Relaxed structures from a DFT study of these cases:
- bis(2,4-dimethylpentadienyl)ruthenium adsorbed on amorphous MoO3 with 4.1 OH per nm² (a model of molybdenum's native oxide)
- the reaction O-H* + Ru(dmpd)2 → O-Ru(dmpd)* + Hdmpd (Ru(dmpd)2 = bis(2,4-dimethylpentadienyl)ruthenium) on amorphous MoO3 with 4.1 OH per nm² (a model of molybdenum's native oxide)
- the reaction Ru(dmpd)2 → C14H21Ru* + H* (by C-H scission; Ru(dmpd)2 = bis(2,4-dimethylpentadienyl)ruthenium) on amorphous MoO3 with 4.1 OH per nm² (a model of molybdenum's native oxide)
- the reaction Ru(dmpd)2 → Ru(dmpd)* + dmpd* (Ru(dmpd)2 = bis(2,4-dimethylpentadienyl)ruthenium) on amorphous MoO3 with 4.1 OH per nm² (a model of molybdenum's native oxide)

They can include metastable forms and reference structures, such as a clean host or a free molecule. Learned potentials proposed many of the starting structures, and made any amorphous part.

A slab (C14H28Mo24O75Ru), relaxed in r2SCAN+rVV10 with the first 43 atoms held:
142
Lattice="13 0 0 -6.5 11.2583 0 0 0 35" pbc="T T F"
O -2.15 4.494 6
O -0.95 9.185 7.228
O 8.567 1.091 7.396
Mo -2.117 4.834 7.626
O -1.539 6.527 7.747
O 6.435 5.624 7.984
O 9.152 5.327 8.115
O -0.499 4.086 8.322
O 10.257 3.019 8.43
O 5.812 8.746 8.506
O 2.169 2.164 8.592
O 3.189 4.625 8.637
Mo -1.074 8.255 8.609
O 0.763 7.199 8.722
Mo 8.962 1.84 8.828
O 2.924 8.847 8.979
O 7.749 3.328 9.081
Mo 7.602 5.463 9.164
O -2.623 8.65 9.317
O 4.824 2.537 9.488
Mo 2.947 3.269 9.6
O 0.022 9.267 9.84
O 9.829 0.616 9.915
O -0.38 1.605 9.936
O 7.693 7.056 9.885
Mo 1.635 8.255 9.87
Mo -0.29 3.282 9.985
O -5.095 9.765 10.029
O 7.378 1.193 10.089
Mo 6.277 8.704 10.109
O -2.503 11.09 10.23
Mo 6.331 2.698 10.397
O 1.331 3.843 10.587
O 6.424 4.612 10.554
O -1.199 6.78 10.633
O 5.244 7.024 10.683
O 5.21 9.742 10.908
Mo -3.538 9.984 10.949
O 9.081 5.018 10.977
O -1.529 3.874 11.064
O 2.178 7.141 11.236
O 3.85 4.557 11.278
O 2.118 9.838 11.312
O 3.057 2.068 11.487
Mo 9.034 0.263 11.636
O 9.109 2.435 11.671
Mo 4.919 5.753 11.875
O -2.713 8.59 11.978
O 5.963 2.439 12.054
Mo 9.731 4.028 12.235
Mo -1.505 7.242 12.255
O 7.144 8.256 12.341
O -4.086 10.898 12.352
O 10.346 0.205 12.665
O 0.164 7.732 12.768
O 7.56 0.548 12.87
O 0.84 1.971 13.015
O -2.159 5.775 12.962
O 3.901 6.696 13.043
Mo 2.77 1.687 13.157
O 6.048 5.122 13.193
Mo 1.956 7.054 13.194
O 11.141 3.11 13.53
O 8.604 4.323 13.584
O 4.502 0.748 13.682
O 1.492 5.546 13.787
O 3.249 3.1 13.937
Mo 6.286 1.128 14.034
Mo 7.112 8.371 14.077
Mo -0.498 2.235 14.26
O -1.824 8.117 14.435
O 2.185 8.139 14.517
O 6.649 2.799 14.644
O 5.626 9.167 14.638
O -4.496 9.214 14.742
Mo 7.048 4.654 14.756
O 7.294 6.736 14.82
O 11.954 0.716 14.936
H 2.779 9.475 14.93
O 2.08 0.781 14.999
H -2.281 10.832 15.026
H 3.975 5.893 15.177
O 3.264 10.313 15.229
O 6.585 0.215 15.413
O 0.142 3.205 15.518
H 8.686 6.821 15.806
H -0.667 4.637 15.899
O -2.504 10.434 15.898
O 5.559 4.925 16.03
H 5.116 6.974 15.993
Mo -2.39 8.428 16.029
O 8.27 4.641 16.139
C 4.614 6.004 16.05
O -1.339 5.317 16.156
Mo 4.788 10.341 16.209
O -3.462 6.832 16.306
H 2.109 4.848 16.408
Mo -4.501 10.951 16.412
H 1.964 6.589 16.499
O 6.789 10.468 16.59
O 10.389 2.958 16.716
H 3.243 2.824 16.777
Mo 10.068 4.639 16.84
C 2.317 5.708 17.049
O -1.093 8.179 17.05
H 10.744 1.366 17.129
H 4.723 1.825 17.094
O 4.638 8.995 17.201
C 3.785 5.862 17.31
H 6.713 6.416 17.309
O 10.878 0.42 17.399
C 4.083 2.625 17.436
O -3.859 9.205 17.362
H 6.465 1.883 17.524
O 2.216 0.681 17.75
H -4.54 8.602 17.678
H 7.847 2.957 17.974
H 1.733 5.631 17.964
C 6.801 2.715 18.126
Ru 5.299 4.289 18.053
C 6.673 6.05 18.324
H 1.804 3.427 18.529
O 9.967 4.97 18.497
C 4.208 6.173 18.602
C 3.852 2.85 18.818
H 7.635 5.945 18.815
C 5.54 6.23 19.13
C 2.478 3.155 19.338
C 6.326 2.932 19.444
H 3.423 6.185 19.355
C 4.934 2.944 19.746
H 2.077 2.242 19.785
H 2.481 3.937 20.099
H 8.108 3.915 20.136
C 7.295 3.302 20.529
C 5.68 6.417 20.614
H 4.666 3.232 20.759
H 5.601 7.485 20.837
H 7.749 2.383 20.912
H 6.655 6.082 20.962
H 4.899 5.903 21.176
H 6.818 3.815 21.363

A slab (C14H28Mo24O75Ru, net moment 2 μB), relaxed in r2SCAN+rVV10 with the first 43 atoms held:
142
Lattice="13 0 0 -6.5 11.2583 0 0 0 35" pbc="T T F"
O -2.15 4.494 6
O -0.95 9.185 7.228
O 8.567 1.091 7.396
Mo -2.117 4.834 7.626
O -1.539 6.527 7.747
O 6.435 5.624 7.984
O 9.152 5.327 8.115
O -0.499 4.086 8.322
O 10.257 3.019 8.43
O 5.812 8.746 8.506
O 2.169 2.164 8.592
O 3.189 4.625 8.637
Mo -1.074 8.255 8.609
O 0.763 7.199 8.722
Mo 8.962 1.84 8.828
O 2.924 8.847 8.979
O 7.749 3.328 9.081
Mo 7.602 5.463 9.164
O -2.623 8.65 9.317
O 4.824 2.537 9.488
Mo 2.947 3.269 9.6
O 0.022 9.267 9.84
O 9.829 0.616 9.915
O -0.38 1.605 9.936
O 7.693 7.056 9.885
Mo 1.635 8.255 9.87
Mo -0.29 3.282 9.985
O -5.095 9.765 10.029
O 7.378 1.193 10.089
Mo 6.277 8.704 10.109
O -2.503 11.09 10.23
Mo 6.331 2.698 10.397
O 1.331 3.843 10.587
O 6.424 4.612 10.554
O -1.199 6.78 10.633
O 5.244 7.024 10.683
O 5.21 9.742 10.908
Mo -3.538 9.984 10.949
O 9.081 5.018 10.977
O -1.529 3.874 11.064
O 2.178 7.141 11.236
O 3.85 4.557 11.278
O 2.118 9.838 11.312
O 3.049 2.065 11.486
Mo 9.034 0.25 11.629
O 9.134 2.446 11.658
Mo 4.913 5.758 11.886
O -2.709 8.59 11.975
O 5.978 2.436 12.055
Mo 9.718 4.029 12.239
Mo -1.508 7.239 12.257
O 7.161 8.248 12.348
O -4.084 10.896 12.352
O 10.353 0.198 12.649
O 0.159 7.739 12.758
O 7.583 0.56 12.865
O 0.83 1.968 13.005
O -2.162 5.763 12.952
O 3.88 6.699 13.059
Mo 2.762 1.69 13.157
O 6.048 5.149 13.157
Mo 1.953 7.05 13.202
O 11.119 3.114 13.538
O 8.56 4.332 13.545
O 4.512 0.767 13.668
O 1.467 5.548 13.793
O 3.232 3.11 13.929
Mo 6.289 1.137 14.024
Mo 7.102 8.358 14.083
Mo -0.506 2.235 14.252
O -1.843 8.09 14.439
O 2.159 8.138 14.524
O 5.619 9.163 14.618
O 6.584 2.754 14.706
O -4.511 9.21 14.734
Mo 7.032 4.69 14.792
O 11.954 0.713 14.927
O 7.285 6.73 14.87
H 2.77 9.491 14.942
O 2.084 0.775 14.982
H -2.27 10.811 15.016
H 3.894 5.861 15.177
O 3.259 10.326 15.228
O 6.555 0.118 15.34
O 0.159 3.193 15.499
H -0.661 4.657 15.902
H 8.694 6.814 15.889
O -2.509 10.422 15.885
O 5.509 4.926 16.001
C 4.551 5.992 16.034
H 5.041 6.966 15.953
Mo -2.382 8.412 16.043
O 8.373 4.575 16.126
O -1.345 5.315 16.165
Mo 4.788 10.346 16.209
O -3.451 6.842 16.378
Mo -4.499 10.949 16.4
H 2.057 4.84 16.451
H 1.917 6.582 16.527
O 6.791 10.462 16.572
H 3.224 2.829 16.78
O 10.499 2.902 16.797
Mo 10.091 4.576 16.88
O -1.068 8.193 17.049
H 4.713 1.84 17.089
C 2.278 5.706 17.08
H 10.777 1.378 17.167
O 4.64 8.983 17.178
C 3.751 5.858 17.313
H 6.684 6.414 17.272
O 10.892 0.409 17.406
C 4.067 2.634 17.436
O -3.849 9.22 17.364
H 6.449 1.895 17.527
O 2.207 0.687 17.733
H -4.521 8.616 17.697
H 7.829 2.978 17.966
Ru 5.28 4.3 18.049
H 1.709 5.64 18.006
C 6.786 2.729 18.125
C 6.656 6.056 18.291
H 1.782 3.412 18.533
O 9.939 4.932 18.531
C 4.196 6.186 18.596
C 3.837 2.855 18.819
H 7.625 5.952 18.77
C 5.533 6.251 19.107
C 2.463 3.153 19.341
C 6.313 2.953 19.442
H 3.42 6.207 19.358
C 4.92 2.961 19.744
H 2.072 2.241 19.798
H 2.462 3.942 20.096
H 8.098 3.937 20.123
C 7.282 3.333 20.524
C 5.689 6.454 20.588
H 4.652 3.254 20.756
H 5.611 7.524 20.8
H 7.731 2.417 20.919
H 6.669 6.125 20.928
H 4.916 5.945 21.164
H 6.805 3.858 21.351
